Relaxed point defects in GaVO4 (I-4)

Each is one defect in a periodic cell, named by the atoms that it adds and removes. Nearby atoms may have rearranged, and its site needn't be the most stable one. Unless it was free, the lattice is the bulk crystal's, which may come from another functional.

One interstitial H atom (Ga8HO32V8, charge +1), loosely relaxed in r2SCAN:
49
Lattice="-10.758 0 0 0 -10.758 0 -5.379 -5.379 8.0327" pbc="T T T"
Ga -10.756 -5.084 0.102
Ga -5.415 -5.461 0.171
O -10.353 -8.786 0.487
O -10.192 -3.496 0.785
O -4.893 -9.367 0.999
O -4.845 -3.995 1.085
O -5.922 -1.403 1.054
O -11.178 -0.839 1.22
O -5.965 -6.795 1.295
O -11.238 -6.29 1.467
V -10.782 -7.804 2.04
V -5.341 -2.671 2.048
V -10.653 -2.315 1.954
V -5.399 -8.184 2.119
O -12.004 -8.556 2.921
O -9.372 -7.689 2.939
O -11.915 -2.952 2.894
O -9.319 -12.72 2.953
O -4.005 -2.126 2.987
O -6.669 -8.831 3.075
O -4.07 -7.744 3.113
O -6.595 -3.191 3.08
Ga -13.389 -2.803 3.968
Ga -8.055 -13.452 4.053
Ga -13.439 -8.328 4.117
Ga -8.044 -8.248 4.119
O -13.781 -4.454 4.658
O -8.737 -4.204 4.839
O -13.894 -9.863 4.993
O -8.71 -9.606 5.126
O -7.555 -6.777 5.067
O -7.549 -12.18 5.266
O -12.878 -7.047 5.285
O -13.031 -12.486 5.417
V -13.399 -5.54 5.921
V -8.157 -5.41 5.909
V -13.504 -11.036 6.18
V -8.133 -10.85 6.167
O -6.882 -4.717 6.831
O -9.415 -5.932 6.934
O -14.805 -5.78 6.885
O -12.175 -4.883 6.908
O -9.42 -11.406 7.144
O -12.232 -10.437 7.128
O -6.866 -10.207 7.125
O -14.87 -11.418 7.211
Ga -5.447 -15.918 7.833
H -15.248 -13.576 7.873
Ga -10.795 -5.404 8.006

One interstitial H atom (Ga8HO32V8, charge -1), loosely relaxed in r2SCAN:
49
Lattice="-10.758 0 0 0 -10.758 0 -5.379 -5.379 8.0327" pbc="T T T"
Ga -5.386 -10.626 0.107
O -10.793 -9.272 0.254
Ga -5.237 -5.218 0.317
O -0.687 -6.599 0.787
O -4.911 -9.142 1.048
O -11.34 -1.323 0.99
O -10.207 -3.888 1.136
O -4.899 -3.718 1.314
O -5.924 -1.127 1.327
O -5.928 -6.535 1.367
V -10.857 -8.058 1.485
V -10.87 -2.595 2.037
O -9.33 -7.747 2.1
V -5.34 -7.923 2.202
V -5.478 -2.457 2.301
O -11.883 -8.544 2.787
O -12.263 -3.148 2.875
H -8.692 -10.069 2.997
O -3.928 -7.501 3.096
O -6.846 -3.021 3.148
O -9.695 -12.811 3.154
O -6.545 -8.444 3.252
O -4.229 -12.736 3.39
Ga -8.427 -8.653 3.6
Ga -13.194 -8.083 3.959
Ga -13.487 -13.446 4.153
Ga -8.297 -13.388 4.202
O -8.589 -6.969 4.574
O -13.587 -9.573 4.958
O -13.966 -4.22 5.029
O -8.797 -4.2 4.997
O -12.678 -6.736 5.097
O -12.737 -12.228 5.294
O -7.787 -12.062 5.326
O -8.799 -9.455 5.412
V -8.418 -5.732 5.705
V -13.393 -5.486 6.033
V -13.167 -10.768 6.102
V -8.038 -10.647 6.292
O -6.805 -5.689 6.299
O -6.515 -9.963 6.781
O -14.715 -6.13 6.915
O -11.846 -10.217 7.039
O -14.509 -11.087 7.106
O -9.481 -5.954 7.054
O -12.221 -4.842 7.095
O -9.02 -11.091 7.644
Ga -5.561 -5.579 7.63
Ga -16.043 -10.572 7.964

One interstitial Cu atom (CuGa2O8V2, net moment 1 μB), relaxed in r2SCAN with the lattice free:
13
Lattice="-0.1191 -0.341 -7.6567 -2.8619 2.2278 -11.41 10.9272 0.8706 23.1426" pbc="T T T"
O -1.311 1.28 -12.346
Ga -2.762 2.198 -11.689
O 0.5 1.122 -7.056
V 0.095 2.293 -5.841
Cu -0.051 0.962 -3.344
O 1.775 1.037 -2.841
O 4.867 1.335 1.577
O 4.246 0.828 6.454
O 7.042 0.413 7.487
Ga 5.248 0.429 7.918
O 7.391 1.846 12.601
V 7.981 0.646 13.65
O 9.71 0.904 13.841

One O vacancy (Ga8O31V8, charge +1, atomic moments summing to 0.8 μB), loosely relaxed in HSE06:
47
Lattice="-10.758 0 0 0 -10.758 0 -5.379 -5.379 8.0327" pbc="T T T"
Ga -5.222 -10.713 0.025
Ga -5.411 -5.377 0.027
O -4.613 -9.333 1.037
O -11.354 -6.822 0.965
O -11.439 -1.413 1.032
O -5.834 -1.355 1.005
O -5.849 -6.817 1.069
O -10.335 -3.998 1.066
O -4.857 -3.975 1.058
V -5.206 -8.066 2.019
V -10.845 -2.714 2.037
V -5.391 -2.669 1.996
V -10.854 -7.967 2.105
O -9.208 -8.048 2.472
O -6.741 -3.172 2.9
O -6.408 -8.7 3.037
O -3.942 -7.441 2.974
O -12.105 -3.225 3.032
O -9.549 -2.153 2.96
O -4.136 -2.18 3.033
O -11.938 -8.401 3.326
Ga -7.986 -8.256 3.814
Ga -8.106 -13.416 3.974
Ga -2.736 -13.403 4.085
Ga -13.48 -7.977 4.208
O -7.793 -6.686 4.727
O -8.604 -9.511 4.966
O -8.68 -4.075 4.993
O -7.569 -12.085 5.081
O -12.927 -11.997 5.082
O -14.051 -9.435 5.124
O -13.956 -4.033 5.19
O -13.12 -6.645 5.402
V -8.13 -5.44 5.811
V -8.116 -10.765 6.003
V -13.49 -10.733 6.071
V -13.381 -5.212 6.249
O -6.656 -5.02 6.646
O -9.432 -11.256 6.948
O -9.275 -5.943 6.941
O -14.794 -11.294 7.003
O -6.846 -10.195 6.985
O -11.951 -4.703 6.978
O -12.23 -10.211 7.08
O -14.556 -5.509 7.505
Ga -5.511 -5.816 7.712
Ga -5.454 -10.762 8

One O vacancy (Ga8O31V8), relaxed in HSE06:
47
Lattice="-10.758 0 0 0 -10.758 0 -5.379 -5.379 8.0327" pbc="T T T"
Ga -5.408 -5.383 0.026
Ga -10.917 -10.364 0.293
O -11.192 -6.941 0.886
O -4.713 -9.345 1.003
O -5.917 -6.811 1.048
O -10.273 -3.981 1.02
O -4.866 -3.974 1.043
O -5.89 -1.362 1.024
O -11.207 -1.295 1.084
V -10.868 -8.233 1.909
V -5.291 -8.083 1.989
V -5.372 -2.658 1.996
V -10.744 -2.642 1.985
O -9.308 -8.208 2.523
O -4.014 -7.478 2.936
O -6.509 -8.71 2.992
O -12.045 -3.161 2.952
O -6.656 -3.177 2.975
O -9.445 -2.174 2.98
O -4.076 -2.134 2.958
O -12.031 -8.438 3.104
Ga -8.037 -8.26 3.878
Ga -13.431 -13.404 4.004
Ga -8.07 -2.728 4.03
Ga -13.495 -7.957 4.141
O -7.74 -6.746 4.82
O -12.88 -12.006 5.038
O -8.595 -9.565 5.012
O -13.987 -9.462 5.034
O -7.544 -12.131 5.133
O -8.595 -4.13 5.055
O -13.972 -3.997 5.094
O -13.207 -6.653 5.358
V -8.09 -5.494 5.94
V -8.091 -10.816 6.048
V -13.442 -10.738 6.012
V -13.512 -5.194 6.206
O -9.373 -5.981 6.94
O -6.767 -5.079 6.898
O -14.743 -11.291 6.955
O -9.404 -11.308 7.005
O -6.816 -10.269 7.029
O -12.178 -10.209 7.017
O -12.074 -4.724 6.987
O -14.723 -5.351 7.367
Ga -10.706 -16.111 8.011
Ga -5.368 -10.762 8.011

One O vacancy (Ga8O31V8, charge +2), relaxed in HSE06:
47
Lattice="-10.758 0 0 0 -10.758 0 -5.379 -5.379 8.0327" pbc="T T T"
Ga -5.314 -0.28 0.127
Ga -5.292 -5.405 0.181
O -5.668 -7.084 0.786
O -0.591 -6.52 0.812
O -5.739 -1.764 1.061
O -10.992 -1.083 1.107
O -10.179 -3.751 1.203
O -4.987 -9.687 1.299
V -10.99 -7.954 1.541
O -5.077 -4.361 1.653
V -5.434 -8.22 2.01
V -10.762 -2.476 2.163
V -5.492 -2.864 2.329
O -12.243 -8.493 2.444
O -9.624 -7.865 2.443
O -12.227 -2.936 2.844
O -6.878 -8.418 2.898
O -4.208 -7.697 3.08
O -6.926 -3.055 3.229
O -9.686 -12.806 3.376
O -4.262 -2.311 3.363
Ga -8.297 -7.835 3.828
Ga -2.7 -8.231 3.902
Ga -13.481 -2.809 4.182
Ga -8.151 -13.101 4.341
O -8.27 -6.145 4.483
O -13.593 -9.751 4.844
O -12.577 -6.905 4.787
O -13.752 -4.407 5.044
O -7.591 -11.56 5.139
O -8.702 -9.001 5.157
O -12.898 -12.365 5.424
O -8.551 -14.373 5.624
V -13.233 -5.774 5.88
V -8.184 -5.231 5.918
V -13.277 -10.858 6.097
V -8.005 -10.231 6.11
O -6.554 -5.278 6.549
O -14.578 -6.58 6.642
O -6.588 -9.619 6.91
O -12.09 -5.311 7.022
O -14.675 -11.057 7.066
O -12.006 -10.302 7.063
O -9.217 -5.871 7.076
O -9.106 -10.75 7.263
Ga -5.382 -6.279 7.397
Ga -16.052 -10.332 7.959

One interstitial H atom (Ga2HO8V2, net moment 1 μB), relaxed in r2SCAN with the lattice free:
13
Lattice="-5.167 0.1371 0.0312 0.1393 -5.3922 -0.1844 -0.0544 0.2704 7.896" pbc="T T T"
Ga -0.356 -0.123 0.093
O -4.683 -3.988 0.89
O -0.819 -1.564 1.099
H -2.507 -1.732 1.746
V -4.95 -2.658 1.942
O -3.192 -1.983 2.416
O -0.605 -2.969 3.428
Ga -2.266 -2.514 3.982
O -3.17 -3.957 4.623
O -2.273 -1.146 5.17
V -2.967 0.201 5.946
O -4.397 -0.275 6.731
O -1.746 -4.588 6.921

Si in place of one V atom (Ga8O32SiV7, charge -1), relaxed in r2SCAN:
48
Lattice="-10.758 0 0 0 -10.758 0 -5.379 -5.379 8.0327" pbc="T T T"
Ga -10.747 -10.633 0.09
Ga -10.773 -5.5 0.092
O -5.914 -6.768 1.041
O -10.235 -3.999 1.028
O -4.81 -3.982 1.041
O -11.281 -1.382 1.019
O -5.947 -1.405 1.03
O -4.844 -9.378 1.053
O -10.182 -9.279 1.09
O -11.349 -6.857 1.086
Si -10.763 -8.066 2.005
V -5.382 -8.07 2.029
V -10.757 -2.687 1.985
V -5.378 -2.689 2.009
O -11.973 -8.649 2.923
O -9.551 -7.483 2.921
O -6.695 -8.591 2.984
O -4.078 -7.547 2.997
O -6.668 -3.255 2.98
O -12.063 -3.223 2.964
O -9.455 -2.149 2.968
O -4.091 -2.118 2.983
Ga -13.328 -8.084 3.923
Ga -8.197 -8.056 3.919
Ga -13.442 -13.43 4.021
Ga -8.074 -2.706 4.02
O -7.496 -12.072 5.047
O -13.939 -9.448 5.019
O -7.584 -6.701 5.023
O -14.02 -4.073 5.036
O -12.89 -12.048 5.072
O -8.563 -9.465 5.055
O -12.949 -6.675 5.057
O -8.63 -4.098 5.056
V -8.035 -10.765 6.024
V -13.439 -10.728 6.026
V -13.478 -5.372 6.023
V -8.079 -5.411 6.02
O -14.741 -11.254 6.994
O -9.35 -11.313 6.985
O -6.749 -10.26 7.023
O -12.137 -10.184 7.008
O -9.384 -5.951 7.001
O -14.766 -5.864 7.024
O -6.779 -4.883 6.989
O -12.166 -4.82 6.986
Ga -10.739 -10.762 8.027
Ga -10.777 -5.375 8.026

Si in place of one V atom (Ga8O32SiV7, charge +1, atomic moments summing to 1.7 μB), loosely relaxed in r2SCAN:
48
Lattice="-10.758 0 0 0 -10.758 0 -5.379 -5.379 8.0327" pbc="T T T"
Ga -10.728 -10.785 0.226
O -11.219 -7.144 0.885
O -4.978 -3.9 0.882
O -11.269 -1.649 0.855
O -4.764 -9.255 1.001
O -5.908 -6.705 1.032
O -5.876 -1.256 1.037
O -10.252 -4.28 1.063
O -10.519 -9.592 1.609
V -10.798 -2.904 1.934
V -5.424 -2.637 1.948
V -5.292 -7.972 1.994
Si -10.693 -8.055 2.109
O -9.295 -7.508 2.709
O -3.953 -7.407 2.924
O -12.134 -3.381 2.892
O -6.738 -3.15 2.913
O -9.559 -2.313 2.937
O -6.545 -8.535 3.02
O -4.099 -2.248 2.96
O -11.789 -8.134 3.299
Ga -8.014 -7.93 3.939
Ga -8.101 -13.367 3.995
Ga -2.73 -2.856 3.99
Ga -13.448 -8.043 4.07
O -3.175 -9.697 4.676
O -7.666 -11.816 4.867
O -7.504 -6.446 4.881
O -12.94 -12.276 5.121
O -13.983 -4.274 5.052
O -8.547 -9.177 5.166
O -8.488 -3.868 5.263
O -13.225 -6.926 5.502
V -13.589 -10.883 5.874
V -8.222 -10.651 5.977
V -7.887 -5.258 6.053
V -13.364 -5.366 6.208
O -15.052 -11.316 6.663
O -9.665 -11.205 6.718
O -11.831 -4.838 6.743
O -6.477 -4.838 6.948
O -12.464 -10.27 7
O -9.078 -5.867 7.119
O -7.047 -10.396 7.207
O -14.414 -5.518 7.557
Ga -10.942 -10.692 7.931
Ga -10.583 -16.077 8.005
Ga -5.502 -10.984 8.002

Si in place of one V atom (Ga8O32SiV7, atomic moments summing to 0.9 μB), loosely relaxed in r2SCAN:
48
Lattice="-10.758 0 0 0 -10.758 0 -5.379 -5.379 8.0327" pbc="T T T"
Ga -10.737 -10.759 0.244
O -11.247 -7.139 0.902
O -4.982 -3.911 0.889
O -11.281 -1.631 0.868
O -4.757 -9.265 1.004
O -5.901 -6.707 1.033
O -10.269 -4.262 1.037
O -5.868 -1.263 1.037
O -10.515 -9.601 1.653
V -10.808 -2.904 1.924
V -5.424 -2.645 1.95
V -5.283 -7.974 1.999
Si -10.693 -8.036 2.103
O -9.292 -7.494 2.698
O -3.936 -7.408 2.911
O -12.142 -3.389 2.886
O -6.745 -3.149 2.912
O -9.565 -2.321 2.936
O -6.528 -8.531 3.03
O -4.102 -2.26 2.964
O -11.755 -8.182 3.334
Ga -8.022 -7.93 3.92
Ga -8.109 -13.363 3.999
Ga -2.719 -2.847 3.999
Ga -13.428 -8.043 4.06
O -3.179 -9.681 4.685
O -7.651 -11.823 4.864
O -7.501 -6.45 4.879
O -12.934 -12.259 5.11
O -8.538 -9.182 5.147
O -13.991 -4.264 5.052
O -8.493 -3.875 5.258
O -13.232 -6.918 5.492
V -13.591 -10.872 5.879
V -8.205 -10.644 5.975
V -7.893 -5.269 6.049
V -13.383 -5.367 6.206
O -15.032 -11.307 6.68
O -9.648 -11.2 6.718
O -11.85 -4.838 6.754
O -12.455 -10.264 7.004
O -6.499 -4.845 6.961
O -9.1 -5.881 7.1
O -7.02 -10.381 7.176
O -14.437 -5.51 7.548
Ga -10.931 -10.706 7.918
Ga -10.589 -16.074 8.001
Ga -5.512 -11.019 8.012

One interstitial O atom (Ga2O9V2), relaxed in r2SCAN with the lattice free:
13
Lattice="0.3268 0.0901 7.9326 2.0799 -2.6865 -11.82 9.5482 -0.0289 -23.3515" pbc="T T T"
O 10.529 -2.38 -29.067
O 8.809 -1.258 -22.701
V 9.184 -2.349 -21.443
O 8.298 -1.942 -20.045
O 6.323 -1.33 -18.001
Ga 9.776 -0.06 -16.055
O 5.156 -1.432 -14.119
O 3.582 -1.571 -10.8
O 3.532 -0.625 -8.326
Ga 4.86 0.008 -7.244
O 2.88 -1.066 -3.838
V 2.955 -0.37 -1.823
O 1.351 -0.853 -1.484
